Relaxed structures: P4/nmm LaSF(001) on F-43m AlP(110)

4 cells of LaSF(001) on 3 of AlP(110), with [110] along [001]; the film is strained by +1.5% and −4.3% in the plane and +1.8% along its normal. The learned potential PET-MAD placed the film on the substrate, for up to three pairs of terminations. DFT then relaxed up to 6 Å on each side of the interface, with the rest of the substrate held and the rest of the film rigid, and the same atoms of each slab alone.

The interface (30 Al, 24 F, 24 La, 30 P and 24 S atoms), relaxed in r2SCAN+rVV10:
132
Lattice="0 5.4636 0 -11.59 0 0 0 0 53.76" pbc="T T F"
P -7.732 1.223 7.366
P -3.868 1.223 7.366
P -0.005 1.223 7.366
Al -9.663 2.326 7.974
Al -5.799 2.326 7.974
Al -1.936 2.326 7.974
Al -7.728 0.003 9.389
Al -3.864 0.003 9.389
Al -0.001 0.003 9.389
P -9.66 4.099 9.483
P -5.797 4.099 9.483
P -1.934 4.099 9.483
P -7.727 1.342 11.382
P -3.863 1.342 11.382
P 0 1.342 11.382
Al -9.657 2.717 11.421
Al -5.794 2.717 11.421
Al -1.93 2.717 11.421
Al -7.727 0 13.328
Al -3.863 0 13.328
Al 0 0 13.328
P -9.658 4.098 13.328
P -5.795 4.098 13.328
P -1.932 4.098 13.328
P -7.727 1.366 15.26
P -3.863 1.366 15.26
P 0 1.366 15.26
Al -9.658 2.732 15.26
Al -5.795 2.732 15.26
Al -1.932 2.732 15.26
Al -7.727 0 17.192
Al -3.863 0 17.192
Al 0 0 17.192
P -9.658 4.098 17.192
P -5.795 4.098 17.192
P -1.932 4.098 17.192
P -7.727 1.366 19.123
P -3.863 1.366 19.123
P 0 1.366 19.123
Al -9.658 2.732 19.123
Al -5.795 2.732 19.123
Al -1.932 2.732 19.123
Al -7.721 0.001 21.06
Al -0.006 0.001 21.06
P -9.658 4.11 21.075
P -5.793 4.089 21.054
P -1.934 4.089 21.054
Al -3.863 5.459 21.065
P -3.863 1.265 23.038
P -11.574 1.421 22.975
P -7.743 1.421 22.974
Al -5.743 2.695 22.976
Al -1.983 2.696 22.976
Al -9.658 2.793 23.035
Al -7.453 0.015 24.808
Al -0.274 0.015 24.808
P -5.837 3.886 24.945
P -1.89 3.886 24.945
P -9.658 4.431 24.923
Al -3.864 5.259 25
S -6.976 0.825 26.938
S -0.75 0.826 26.938
S -9.658 3.497 26.869
S -3.863 3.469 27.504
La -6.68 3.517 27.953
La -1.047 3.517 27.953
La -9.658 0.758 28.117
La -3.863 0.763 28.185
F -11.056 2.184 29.506
F -8.261 2.184 29.506
F -11.082 4.848 29.531
F -8.235 4.848 29.531
F -5.47 2.081 29.616
F -2.257 2.081 29.616
F -5.442 4.915 29.619
F -2.285 4.915 29.619
La -3.863 3.499 31.235
La -6.789 0.772 31.31
La -0.937 0.772 31.31
La -9.658 3.504 31.292
S -9.659 0.771 32.082
S -3.863 0.771 32.082
S -6.761 3.503 32.082
S -0.966 3.503 32.082
S -6.76 0.771 34.185
S -0.965 0.771 34.185
S -9.657 3.503 34.185
S -3.862 3.503 34.185
La -9.659 0.77 35.049
La -3.864 0.77 35.049
La -6.761 3.502 35.049
La -0.966 3.502 35.049
F -11.108 2.137 36.662
F -8.21 2.136 36.66
F -5.313 2.137 36.662
F -2.415 2.136 36.66
F -11.108 4.868 36.66
F -8.21 4.869 36.662
F -5.313 4.868 36.66
F -2.415 4.869 36.662
La -6.761 0.771 38.274
La -0.966 0.771 38.274
La -9.658 3.503 38.274
La -3.863 3.503 38.274
S -9.659 0.771 39.136
S -3.863 0.771 39.136
S -6.761 3.503 39.136
S -0.966 3.503 39.136
S -6.76 0.771 41.24
S -0.965 0.771 41.24
S -9.657 3.503 41.24
S -3.862 3.503 41.24
La -9.659 0.769 42.103
La -3.865 0.769 42.103
La -6.762 3.5 42.103
La -0.967 3.5 42.103
F -11.104 2.134 43.729
F -8.208 2.134 43.729
F -5.309 2.134 43.729
F -2.413 2.134 43.729
F -11.105 4.866 43.729
F -8.206 4.866 43.729
F -5.31 4.866 43.729
F -2.411 4.866 43.729
La -6.759 0.768 45.364
La -0.964 0.768 45.364
La -9.656 3.5 45.364
La -3.861 3.5 45.364
S -9.656 0.772 46.301
S -3.861 0.772 46.301
S -6.758 3.503 46.301
S -0.963 3.503 46.301

The strained slab of P4/nmm LaSF(001) alone (24 F, 24 La and 24 S atoms), relaxed in r2SCAN+rVV10:
72
Lattice="0 5.4636 0 -11.59 0 0 0 0 33.6" pbc="T T F"
S -6.762 0.775 7.186
S -0.967 0.775 7.185
S -9.66 3.507 7.185
S -3.864 3.507 7.186
La -9.66 0.775 8.127
La -3.864 0.775 8.127
La -6.762 3.507 8.127
La -0.967 3.507 8.127
F -11.108 2.14 9.742
F -8.211 2.139 9.742
F -5.313 2.14 9.742
F -2.416 2.14 9.742
F -11.109 4.872 9.742
F -8.21 4.872 9.742
F -5.313 4.872 9.742
F -2.416 4.872 9.742
La -6.762 0.773 11.357
La -0.967 0.773 11.357
La -9.659 3.505 11.357
La -3.865 3.505 11.357
S -9.66 0.773 12.222
S -3.865 0.773 12.222
S -6.763 3.505 12.222
S -0.968 3.505 12.222
S -6.762 0.773 14.325
S -0.967 0.773 14.325
S -9.659 3.505 14.325
S -3.864 3.505 14.325
La -9.661 0.772 15.188
La -3.865 0.772 15.188
La -6.763 3.503 15.188
La -0.968 3.503 15.188
F -11.11 2.139 16.802
F -8.212 2.138 16.8
F -5.315 2.139 16.802
F -2.417 2.138 16.8
F -11.109 4.87 16.8
F -8.212 4.87 16.802
F -5.314 4.87 16.8
F -2.417 4.87 16.802
La -6.763 0.773 18.414
La -0.968 0.773 18.414
La -9.66 3.505 18.414
La -3.865 3.505 18.414
S -9.66 0.773 19.276
S -3.865 0.773 19.276
S -6.763 3.505 19.276
S -0.968 3.505 19.276
S -6.762 0.773 21.38
S -0.967 0.773 21.38
S -9.659 3.505 21.38
S -3.864 3.505 21.38
La -9.661 0.77 22.242
La -3.866 0.77 22.242
La -6.764 3.502 22.242
La -0.969 3.502 22.242
F -11.105 2.136 23.869
F -8.21 2.136 23.869
F -5.31 2.136 23.869
F -2.414 2.136 23.869
F -11.107 4.868 23.869
F -8.208 4.868 23.869
F -5.312 4.868 23.869
F -2.413 4.868 23.869
La -6.76 0.77 25.504
La -0.965 0.77 25.504
La -9.658 3.502 25.504
La -3.863 3.502 25.504
S -9.658 0.773 26.441
S -3.863 0.773 26.441
S -6.76 3.505 26.441
S -0.965 3.505 26.441
